Relaxed structures from a DFT study of Ba in place of Hf at the 180° domain wall on (010) in polar orthorhombic (Pca21) Hf0.5Zr0.5O2

They can include metastable forms and reference structures, such as a clean host or a free molecule. Learned potentials proposed many of the starting structures, and made any amorphous part.

The defect with the wall at one place (BaHf27O112Zr28, charge -2), relaxed in r2SCAN+rVV10:
168
Lattice="5.0629 5.2509 0 -5.0629 5.2509 0 0.001 0.0001 35.2089" pbc="T T T"
O -1.218 1.373 0.235
O -3.765 6.498 0.237
O 1.298 6.498 0.237
O -1.218 6.623 0.235
Hf 0.08 2.799 1.153
Zr -2.453 5.069 1.157
Zr 2.61 5.069 1.157
Hf 0.08 8.05 1.153
O -3.098 3.261 2.098
O 1.965 3.261 2.098
O -0.558 4.556 2.126
O -0.558 9.807 2.126
O -0.546 1.927 2.87
O -3.091 5.891 2.894
O 1.972 5.891 2.894
O -0.546 7.177 2.87
Zr -2.433 7.698 3.845
Zr 2.63 7.698 3.845
Hf 0.099 0.164 3.852
Hf 0.099 5.414 3.851
O -1.155 3.846 4.789
O -3.702 4.009 4.786
O 1.361 4.009 4.788
O -1.155 9.097 4.789
O -1.167 1.22 5.201
O -1.167 6.47 5.2
O -3.713 6.635 5.204
O 1.35 6.635 5.203
Hf 0.093 2.784 6.177
Zr -2.438 5.072 6.184
Zr 2.626 5.072 6.184
Hf 0.094 8.035 6.176
O -3.121 3.273 7.117
O 1.941 3.275 7.12
O -0.582 4.533 7.147
O -0.578 9.786 7.143
O -0.594 1.899 7.846
O -0.598 7.148 7.842
O -3.144 5.908 7.869
O 1.923 5.909 7.869
Hf 0.077 0.153 8.875
Hf 0.078 5.405 8.876
Zr -2.456 7.694 8.87
Zr 2.61 7.7 8.87
O -1.164 3.836 9.801
O -3.708 4.012 9.783
O 1.351 4.012 9.792
O -1.166 9.083 9.782
O 1.325 1.376 10.208
O -1.195 6.459 10.193
O 3.87 6.47 10.196
O 1.325 6.631 10.198
Hf 0.077 2.779 11.204
Zr -2.46 5.066 11.22
Zr 2.619 5.065 11.214
Hf 0.077 8.037 11.199
O -3.129 3.255 12.107
O 1.934 3.261 12.108
O -0.552 9.816 12.101
O -0.603 4.522 12.162
O -0.641 7.117 12.821
O -0.604 1.896 12.865
O -3.168 5.878 12.908
O 1.882 5.907 12.873
Hf 0.023 0.129 13.931
Hf 0.04 5.425 13.892
Zr -2.517 7.674 13.892
Zr 2.583 7.7 13.897
O -1.248 9.093 14.584
O -1.222 3.881 14.823
O -3.755 3.964 14.81
O 1.288 3.971 14.774
O -1.211 6.532 15.226
O 3.809 6.506 15.194
O 1.298 6.622 15.207
O -3.77 6.572 15.311
Hf 0.054 2.813 16.216
Zr 2.499 5.047 16.22
Hf 0.056 8.047 16.205
Zr -2.403 5.074 16.261
O 4.319 4.521 16.785
O -0.402 4.701 17.057
O 1.903 3.238 17.208
O -3.233 3.412 17.244
O -0.787 2.191 17.841
O -2.576 5.922 18.037
O 1.976 5.916 17.985
O -0.406 7.37 18.068
Ba -4.972 5.317 18.819
Hf 0.057 5.447 18.934
Zr -2.404 7.718 19.02
Zr 2.583 7.712 19.003
O -1.137 3.93 19.899
O 1.335 4.031 19.926
O -3.59 3.845 20.146
O -1.268 8.962 20.199
O -1.115 6.461 20.39
O 1.321 6.552 20.372
O -1.274 1.431 20.549
O -3.591 6.727 20.491
Hf 0.095 2.819 21.295
Zr -2.411 5.09 21.326
Zr 2.629 5.091 21.329
Hf 0.133 7.999 21.366
O -0.564 4.562 22.341
O -3.106 3.3 22.43
O 1.923 3.346 22.381
O -0.523 9.83 22.354
O -0.491 1.969 23.141
O -3.053 5.899 23.144
O 1.976 5.909 23.128
O -0.552 7.186 23.119
Hf 0.129 0.186 24.019
Hf 0.114 5.427 24.03
Zr -2.439 7.711 24.015
Zr 2.666 7.699 24.041
O -3.713 3.893 25.033
O 1.342 3.899 25.024
O -1.165 3.999 25.016
O -1.171 9.243 25.002
O -1.127 1.236 25.482
O -1.133 6.496 25.469
O -3.677 6.645 25.472
O 1.378 6.631 25.462
Hf 0.075 2.805 26.344
Zr -2.459 5.085 26.34
Zr 2.61 5.077 26.34
Hf 0.071 8.056 26.334
O -1.809 3.276 27.333
O -1.808 8.527 27.333
O -4.354 4.556 27.369
O 0.714 4.553 27.37
O 0.676 1.942 28.111
O -1.844 5.893 28.135
O 3.217 5.892 28.136
O 0.676 7.193 28.105
Hf 0.028 0.175 29.041
Hf 0.029 5.427 29.04
Zr -2.501 7.704 29.03
Zr 2.56 7.703 29.027
O 1.298 3.862 30.024
O -1.219 4.01 30.018
O 3.844 4.009 30.019
O 1.297 9.112 30.023
O -1.239 1.389 30.449
O -3.784 6.484 30.446
O 1.278 6.485 30.444
O -1.239 6.64 30.448
Hf 0.028 2.797 31.36
Zr -2.503 5.079 31.363
Zr 2.559 5.08 31.364
Hf 0.028 8.048 31.361
O -1.849 3.273 32.332
O -1.849 8.524 32.332
O 0.669 4.556 32.356
O 0.669 9.807 32.356
O 0.67 1.938 33.104
O -1.851 5.888 33.131
O 3.212 5.887 33.131
O 0.671 7.189 33.104
Hf 0.035 0.176 34.06
Hf 0.035 5.427 34.06
Zr -2.494 7.696 34.053
Zr 2.569 7.696 34.053
O -1.184 3.875 34.99
O -3.732 3.996 34.993
O 1.331 3.996 34.993
O -1.184 9.126 34.99
